Relaxed surfaces of SnBa2 (Fm-3m)

Miller indices refer to the conventional cell with roughly a = 8.3 Å. A slab's termination, or an adsorbate's site, needn't be the most stable one. Unless it was free, the lattice is the bulk crystal's, which may come from another functional.

A (111) slab (6 Ba and 3 Sn atoms), relaxed in r2SCAN+rVV10:
9
Lattice="5.9172 0 0 -2.9586 5.1244 0 0 0 27.8784" pbc="T T F"
Ba 2.959 1.708 7.86
Sn 0 0 9.069
Ba 0 3.416 10.326
Ba 0 0 12.717
Sn 0 3.416 13.939
Ba 2.959 1.708 15.162
Ba 0 3.416 17.552
Sn 2.959 1.708 18.81
Ba 0 0 20.018

A (331) slab (16 Ba and 8 Sn atoms), relaxed in r2SCAN+rVV10:
24
Lattice="5.9172 0 0 2.9586 12.8962 0 0 0 30.1984" pbc="T T F"
Ba 2.959 2.285 7.912
Sn 5.917 0.269 8.527
Ba 5.917 11.251 8.854
Ba 5.917 6.7 9.773
Sn 2.959 4.81 10.357
Ba 5.917 2.77 10.927
Ba 2.959 11.588 11.73
Sn 5.917 9.516 12.065
Ba 2.959 7.513 12.639
Ba 2.959 3.372 13.679
Sn 5.917 1.319 14.236
Ba 5.917 12.197 14.662
Ba 5.917 8.165 15.536
Sn 2.959 6.147 15.962
Ba 5.917 4.094 16.519
Ba 2.959 12.849 17.559
Sn 5.917 10.846 18.133
Ba 2.959 8.775 18.469
Ba 2.959 4.697 19.271
Sn 5.917 2.657 19.842
Ba 2.959 0.767 20.425
Ba 5.917 9.111 21.345
Sn 2.959 7.197 21.671
Ba 5.917 5.182 22.286

A (110) slab (20 Ba and 10 Sn atoms), relaxed in r2SCAN+rVV10 with the first 12 atoms held:
30
Lattice="5.9172 0 0 0 16.7363 0 0 0 30.593" pbc="T T F"
Sn 0 0 13.817
Ba 2.959 2.092 13.817
Ba 2.959 6.276 13.817
Sn 0 8.368 13.817
Ba 2.959 10.46 13.817
Ba 2.959 14.644 13.817
Ba 0 2.092 16.776
Sn 2.959 4.184 16.776
Ba 0 6.276 16.776
Ba 0 10.46 16.776
Sn 2.959 12.552 16.776
Ba 0 14.644 16.776
Ba 2.959 2.06 7.978
Ba 2.959 14.677 7.973
Sn 0 0.003 8.085
Ba 0 2.052 10.931
Sn 2.959 4.186 10.899
Ba 0 6.121 10.855
Ba 0 10.617 10.853
Sn 2.959 12.551 10.888
Ba 0 14.684 10.929
Sn 0 0.001 19.705
Ba 2.959 1.936 19.74
Ba 2.959 6.432 19.738
Sn 0 8.367 19.694
Ba 2.959 10.5 19.662
Ba 2.959 14.605 19.664
Sn 2.959 12.549 22.508
Ba 0 10.492 22.615
Ba 0 14.612 22.62

A (211) slab (36 Ba and 18 Sn atoms), relaxed in r2SCAN+rVV10:
54
Lattice="11.8344 0 0 0 14.4941 0 0 0 31.1733" pbc="T T F"
Ba 8.876 0.19 7.789
Ba 2.952 0.591 7.767
Sn 2.949 3.885 8.436
Ba 11.724 3.336 9.52
Ba 6.021 3.351 9.484
Ba 0.005 10.675 9.606
Ba 5.909 10.682 9.598
Sn 5.995 14.238 9.59
Sn 11.751 14.235 9.599
Ba 2.952 6.105 11.07
Ba 8.884 6.129 11.344
Sn 8.878 9.627 11.378
Sn 2.955 9.722 11.372
Ba 2.954 13.273 11.382
Ba 8.874 13.159 11.481
Sn 5.971 4.827 12.909
Ba 0.002 1.198 12.988
Ba 5.911 1.205 12.957
Sn 11.78 4.824 12.962
Ba 0.044 8.424 13.102
Ba 5.875 8.436 13.06
Ba 2.972 3.692 14.623
Sn 2.956 0.045 14.712
Sn 8.878 0.021 14.745
Ba 8.859 3.643 14.729
Ba 8.873 10.819 14.79
Ba 2.964 10.89 14.767
Ba 5.933 6.019 16.444
Sn 5.915 9.641 16.429
Ba 5.92 13.338 16.383
Ba 11.829 13.266 16.407
Sn 0.003 9.618 16.461
Ba 11.821 5.971 16.55
Ba 2.915 1.238 18.072
Ba 8.918 1.226 18.113
Sn 3.012 4.838 18.211
Ba 2.956 8.464 18.185
Ba 8.882 8.458 18.216
Sn 8.822 4.836 18.265
Ba 5.919 10.998 19.692
Sn 5.915 0.036 19.795
Ba 5.909 3.534 19.83
Ba 0.005 10.884 19.791
Sn 0.004 14.434 19.802
Ba 0.006 3.558 20.103
Sn 3.042 9.922 21.574
Sn 8.798 9.919 21.584
Ba 2.954 13.482 21.568
Ba 8.884 13.475 21.575
Ba 3.069 6.326 21.653
Ba 8.772 6.311 21.689
Sn 0.01 5.777 22.737
Ba 0.007 9.072 23.406
Ba 5.917 9.473 23.385

A (211) slab (36 Ba and 18 Sn atoms), relaxed in r2SCAN+rVV10:
54
Lattice="11.8344 0 0 0 14.4941 0 0 0 31.1733" pbc="T T F"
Ba 8.875 0.275 7.702
Ba 2.95 0.653 8.062
Sn 6.029 14.223 9.512
Sn 11.715 14.224 9.518
Ba 5.934 10.687 9.576
Ba 11.814 10.686 9.584
Ba 6.041 3.255 9.743
Ba 11.692 3.251 9.788
Sn 2.955 2.565 10.881
Ba 2.95 6.073 11.276
Ba 8.883 6.202 11.309
Sn 2.958 9.692 11.326
Sn 8.875 9.678 11.359
Ba 8.873 13.213 11.437
Ba 2.954 13.331 11.404
Sn 6.022 4.895 12.931
Ba 0.133 1.192 12.993
Ba 5.781 1.201 12.976
Sn 11.728 4.894 13.004
Ba 5.923 8.479 13.07
Ba 11.83 8.469 13.091
Ba 2.962 3.614 14.502
Sn 8.875 0.03 14.713
Ba 8.865 3.631 14.716
Ba 2.986 10.855 14.745
Ba 8.85 10.858 14.77
Sn 2.959 14.456 14.781
Sn 0 9.701 16.392
Ba 5.943 13.298 16.403
Ba 11.807 13.301 16.429
Ba 5.928 6.032 16.457
Sn 5.918 9.633 16.461
Ba 11.831 6.049 16.671
Ba 2.963 1.193 18.082
Ba 8.87 1.184 18.104
Sn 3.065 4.769 18.17
Sn 8.771 4.767 18.242
Ba 2.826 8.471 18.18
Ba 9.012 8.462 18.197
Ba 5.92 10.944 19.737
Ba 0.005 10.826 19.769
Sn 0.001 14.465 19.847
Sn 5.918 14.479 19.815
Ba 5.91 3.461 19.865
Ba 0.008 3.59 19.897
Sn 0.004 7.098 20.292
Ba 3.101 6.412 21.385
Ba 8.752 6.407 21.431
Ba 2.979 13.471 21.589
Ba 8.859 13.47 21.597
Sn 3.078 9.933 21.655
Sn 8.764 9.934 21.661
Ba 0.009 9.01 23.111
Ba 5.918 9.388 23.471
